Relaxed crystal structures

Ba2RhZn (P63/mmc), relaxed in r2SCAN+rVV10:
{"group": "P6_3/mmc", "cell": {"a": 4.432, "c": 16.478}, "sites": [["Ba", "4f", "1/3", "2/3", 0.623], ["Rh", "2c", "1/3", "2/3", 0.25], ["Zn", "2b", 0, 0, 0.25]]}

GdZnGe (P63/mmc), relaxed in r2SCAN+rVV10:
{"group": "P6_3/mmc", "cell": {"a": 4.203, "c": 15.916}, "sites": [["Gd", "2a", 0, 0, 0], ["Gd", "2b", 0, 0, 0.25], ["Zn", "4f", "1/3", "2/3", 0.1458], ["Ge", "4f", "1/3", "2/3", 0.615]]}

GdZnAl (P63/mmc), relaxed in r2SCAN+rVV10:
{"group": "P6_3/mmc", "cell": {"a": 4.483, "c": 7.154}, "sites": [["Gd", "2a", 0, 0, 0], ["Zn", "2c", "1/3", "2/3", 0.25], ["Al", "2d", "1/3", "2/3", 0.75]]}

CeNi3Zn2 (P6/mmm), relaxed in r2SCAN+rVV10:
{"group": "P6/mmm", "cell": {"a": 5.15, "c": 3.826}, "sites": [["Ce", "1a", 0, 0, 0], ["Ni", "3g", 0.5, 0, 0.5], ["Zn", "2c", "1/3", "2/3", 0]]}

GdPdZn (P-62m), relaxed in r2SCAN+rVV10:
{"group": "P-62m", "cell": {"a": 7.263, "c": 3.851}, "sites": [["Gd", "3f", 0.4065, 0, 0], ["Pd", "1a", 0, 0, 0], ["Pd", "2d", "1/3", "2/3", 0.5], ["Zn", "3g", 0.7529, 0, 0.5]]}

Ce2Ni2Zn (Immm), relaxed in r2SCAN+rVV10:
{"group": "Immm", "cell": {"a": 4.381, "b": 5.367, "c": 7.763}, "sites": [["Ce", "4i", 0, 0, 0.3001], ["Ni", "4g", 0, 0.2588, 0], ["Zn", "2b", 0, 0.5, 0.5]]}

Ce2Ni2Zn (Immm), relaxed in r2SCAN:
{"group": "Immm", "cell": {"a": 4.401, "b": 5.408, "c": 7.839}, "sites": [["Ce", "4i", 0, 0, 0.2994], ["Ni", "4g", 0, 0.2588, 0], ["Zn", "2b", 0, 0.5, 0.5]]}

GdRhZn (Pnma), relaxed in r2SCAN+rVV10:
{"group": "Pnma", "cell": {"a": 6.928, "b": 4.015, "c": 8.055}, "sites": [["Gd", "4c", 0.0381, 0.25, 0.1851], ["Rh", "4c", 0.2573, 0.25, 0.8781], ["Zn", "4c", 0.1356, 0.25, 0.5631]]}

CeNi4Zn (P-6m2), relaxed in r2SCAN+rVV10:
{"group": "P-6m2", "cell": {"a": 4.961, "c": 3.883}, "sites": [["Ce", "1a", 0, 0, 0], ["Ni", "1c", "1/3", "2/3", 0], ["Ni", "3k", 0.4976, 0.5024, 0.5], ["Zn", "1e", "2/3", "1/3", 0]]}

UNi4Zn (F-43m), relaxed in r2SCAN+rVV10:
{"group": "F-43m", "cell": {"a": 6.804}, "sites": [["U", "4a", 0, 0, 0], ["Ni", "16e", 0.6237, 0.6237, 0.6237], ["Zn", "4c", 0.25, 0.25, 0.25]]}

ScNi4Zn (F-43m), relaxed in r2SCAN+rVV10:
{"group": "F-43m", "cell": {"a": 6.666}, "sites": [["Sc", "4a", 0, 0, 0], ["Ni", "16e", 0.6241, 0.6241, 0.6241], ["Zn", "4c", 0.25, 0.25, 0.25]]}

GdZnAlGe2 (P3m1), relaxed in r2SCAN+rVV10:
{"group": "P3m1", "cell": {"a": 4.159, "c": 6.84}, "sites": [["Gd", "1a", 0, 0, 0], ["Zn", "1b", "1/3", "2/3", 0.3472], ["Al", "1c", "2/3", "1/3", 0.618], ["Ge", "1b", "1/3", "2/3", 0.7402], ["Ge", "1c", "2/3", "1/3", 0.2474]]}

GdZnSi (P-6m2), relaxed in r2SCAN+rVV10:
{"group": "P-6m2", "cell": {"a": 4.094, "c": 4.094}, "sites": [["Gd", "1a", 0, 0, 0], ["Zn", "1d", "1/3", "2/3", 0.5], ["Si", "1f", "2/3", "1/3", 0.5]]}

Co2ZnGe (Fm-3m), relaxed in r2SCAN+rVV10:
{"group": "Fm-3m", "cell": {"a": 5.672}, "sites": [["Co", "8c", 0.25, 0.25, 0.25], ["Zn", "4a", 0, 0, 0], ["Ge", "4b", 0.5, 0.5, 0.5]]}
